Relaxed structures from a DFT study of HNEtMe adsorbed on a free monolayer of MoS2

They can include metastable forms and reference structures, such as a clean host or a free molecule. Learned potentials proposed many of the starting structures, and made any amorphous part.

A slab (C3H9Mo16NS32), relaxed in r2SCAN+rVV10 with the first atom held:
61
Lattice="12.6927 0 0 -6.3464 10.9922 0 0 0 24" pbc="T T F"
S 1.587 0.916 5
S 4.762 0.917 5.001
S 7.93 0.915 4.999
S 11.108 0.915 4.997
S 0 3.664 5
S 3.174 3.665 5
S 6.346 3.663 5.003
S 9.518 3.666 4.998
S -1.589 6.412 4.998
S 1.588 6.412 4.999
S 4.76 6.412 5.002
S 7.932 6.412 5.001
S -3.174 9.16 5
S -0.001 9.162 4.996
S 3.172 9.16 5.001
S 6.347 9.16 5.001
Mo 9.519 1.831 6.549
Mo 0 1.832 6.555
Mo 3.174 1.832 6.554
Mo 6.348 1.831 6.56
Mo -1.587 4.58 6.554
Mo 1.587 4.58 6.555
Mo 4.759 4.58 6.557
Mo 7.933 4.58 6.556
Mo -3.173 7.328 6.555
Mo -0.001 7.329 6.55
Mo 3.173 7.329 6.557
Mo 6.346 7.328 6.557
Mo -4.76 10.077 6.556
Mo -1.587 10.076 6.554
Mo 1.584 10.076 6.557
Mo 4.76 10.077 6.554
S 1.587 0.917 8.111
S 4.759 0.913 8.112
S 7.938 0.915 8.11
S 11.104 0.917 8.109
S -0.001 3.664 8.11
S 3.173 3.663 8.112
S 6.347 3.666 8.112
S 9.519 3.661 8.109
S -1.586 6.413 8.109
S 1.584 6.413 8.11
S 4.759 6.413 8.113
S 7.933 6.412 8.111
S -3.173 9.16 8.111
S -0.005 9.16 8.106
S 3.175 9.162 8.111
S 6.346 9.161 8.111
H 1.426 8.623 10.498
H 5.607 1.866 10.845
H 7.361 2.044 10.766
H 2.412 10.898 10.95
N 6.692 0.079 10.972
C 6.549 1.496 11.253
H -0.456 10.563 11.33
C 1.557 8.999 11.514
C 1.569 10.514 11.538
H 2.492 8.598 11.906
H 0.74 8.605 12.125
H 6.587 1.735 12.328
H 1.728 10.865 12.573

A slab (C3H9Mo16NS32), relaxed in r2SCAN+rVV10 with the first atom held:
61
Lattice="12.6927 0 0 -6.3464 10.9922 0 0 0 24" pbc="T T F"
S 1.587 0.916 5
S 4.757 0.916 5.007
S 7.929 0.916 5.006
S 11.103 0.916 5.002
S -0.002 3.664 4.997
S 3.171 3.663 5.003
S 6.343 3.662 5.004
S 9.516 3.663 5.002
S -1.589 6.414 5.003
S 1.584 6.415 5.002
S 4.756 6.412 5.004
S 7.93 6.413 5.003
S -3.174 9.16 5.004
S -0.003 9.162 5.006
S 3.169 9.161 5.005
S 6.343 9.16 5.002
Mo -0.001 1.833 6.556
Mo 3.169 1.831 6.56
Mo 6.343 1.833 6.562
Mo 9.518 1.832 6.559
Mo -1.588 4.58 6.554
Mo 1.582 4.581 6.553
Mo 4.757 4.58 6.558
Mo 7.93 4.58 6.557
Mo -3.175 7.328 6.559
Mo -0.003 7.328 6.56
Mo 3.17 7.328 6.56
Mo 6.344 7.328 6.559
Mo -4.762 10.076 6.555
Mo -1.589 10.076 6.562
Mo 1.584 10.076 6.562
Mo 4.757 10.077 6.558
S 1.577 0.915 8.111
S 4.755 0.917 8.118
S 7.933 0.917 8.117
S 11.109 0.918 8.115
S 0 3.663 8.108
S 3.167 3.667 8.113
S 6.344 3.666 8.115
S 9.517 3.666 8.11
S -1.588 6.409 8.114
S 1.583 6.409 8.114
S 4.757 6.412 8.114
S 7.93 6.412 8.114
S -3.178 9.161 8.115
S -0.003 9.159 8.116
S 3.172 9.161 8.115
S 6.345 9.161 8.113
H 2.657 1.935 10.538
H -1.344 3.823 10.726
H 10.607 2.229 10.878
H 1.198 3.948 10.926
N 0.004 2.257 11.017
C -1.29 2.87 11.26
H 0.028 1.328 11.423
C 2.404 2.27 11.545
C 1.105 3.05 11.549
H 3.225 2.885 11.916
H 2.331 1.387 12.185
H -1.483 3.077 12.325
H 0.889 3.404 12.572

A slab (C3H9Mo16NS32), relaxed in r2SCAN+rVV10 with the first atom held:
61
Lattice="12.6927 0 0 -6.3464 10.9922 0 0 0 24" pbc="T T F"
S 1.587 0.916 5
S 4.76 0.915 5.007
S 7.931 0.914 5.008
S 11.103 0.915 5.003
S 0 3.666 5.005
S 3.172 3.664 5.007
S 6.345 3.663 5.008
S 9.519 3.664 5.007
S -1.586 6.412 5.009
S 1.586 6.412 5.01
S 4.758 6.41 5.008
S 7.933 6.41 5.007
S -3.17 9.158 5.005
S 0 9.159 5.01
S 3.171 9.159 5.009
S 6.343 9.157 5.003
Mo -0.002 1.832 6.555
Mo 3.172 1.831 6.56
Mo 6.346 1.831 6.563
Mo 9.519 1.832 6.561
Mo -1.587 4.579 6.563
Mo 1.586 4.578 6.564
Mo 4.759 4.578 6.564
Mo 7.932 4.579 6.563
Mo -3.174 7.327 6.563
Mo -0.001 7.327 6.565
Mo 3.173 7.327 6.565
Mo 6.346 7.325 6.561
Mo -4.76 10.074 6.553
Mo -1.587 10.076 6.563
Mo 1.586 10.076 6.565
Mo 4.759 10.076 6.561
S 1.581 0.914 8.107
S 4.758 0.916 8.118
S 7.933 0.916 8.119
S 11.107 0.919 8.114
S -0.001 3.659 8.117
S 3.172 3.66 8.119
S 6.346 3.663 8.119
S 9.519 3.663 8.118
S -1.588 6.411 8.119
S 1.586 6.41 8.12
S 4.76 6.411 8.119
S 7.932 6.411 8.118
S -3.177 9.162 8.117
S -0.001 9.16 8.12
S 3.175 9.161 8.12
S 6.349 9.159 8.111
H -4.933 10.263 10.553
H 0.258 1.435 10.698
H 2.758 1.406 10.654
H 5.284 10.253 10.652
H -2.781 10.903 11.181
C 2.732 0.582 11.391
N -4.858 10.83 11.393
C 0.316 0.687 11.515
H 10.858 0.504 11.634
C 5.391 10.854 11.559
H 2.891 1.022 12.378
H 0.422 1.262 12.441
H 5.406 10.174 12.411

A slab (C3H9Mo16NS32), relaxed in r2SCAN+rVV10 with the first atom held:
61
Lattice="12.6927 0 0 -6.3464 10.9922 0 0 0 24" pbc="T T F"
S 1.587 0.916 5
S 4.757 0.915 5.005
S 7.928 0.915 5.003
S 11.102 0.916 4.996
S -0.004 3.667 5.002
S 3.17 3.664 5.004
S 6.343 3.663 5.005
S 9.516 3.665 5.003
S -1.591 6.412 5.006
S 1.582 6.411 5.005
S 4.755 6.41 5.003
S 7.931 6.411 5.004
S -3.176 9.159 5.005
S -0.005 9.159 5.006
S 3.166 9.158 5
S 6.345 9.158 4.998
Mo -0.003 1.832 6.55
Mo 3.171 1.833 6.558
Mo 6.343 1.831 6.56
Mo 9.516 1.831 6.555
Mo -1.591 4.579 6.559
Mo 1.583 4.579 6.56
Mo 4.756 4.58 6.56
Mo 7.929 4.579 6.56
Mo -3.178 7.328 6.561
Mo -0.004 7.327 6.561
Mo 3.169 7.327 6.558
Mo 6.343 7.327 6.556
Mo -4.764 10.076 6.557
Mo -1.591 10.076 6.561
Mo 1.583 10.075 6.559
Mo 4.756 10.074 6.551
S 1.581 0.918 8.11
S 4.756 0.916 8.116
S 7.932 0.915 8.115
S 11.105 0.912 8.103
S -0.005 3.659 8.114
S 3.17 3.663 8.115
S 6.343 3.663 8.115
S 9.516 3.661 8.115
S -1.591 6.411 8.116
S 1.584 6.411 8.116
S 4.757 6.413 8.114
S 7.928 6.412 8.115
S -3.18 9.161 8.116
S -0.003 9.16 8.116
S 3.173 9.161 8.113
S 6.339 9.159 8.108
H 9.891 1.439 10.634
H 4.894 10.339 10.607
H -0.282 1.508 10.666
H -5.255 10.449 10.672
H 10.652 2.898 11.309
C 10.55 1.82 11.436
N 11.86 1.199 11.461
H 6.79 9.042 11.516
C 6.84 10.132 11.532
C 5.451 10.74 11.478
H 10.045 1.637 12.387
H -5.332 10.449 12.436
H 4.878 10.445 12.363
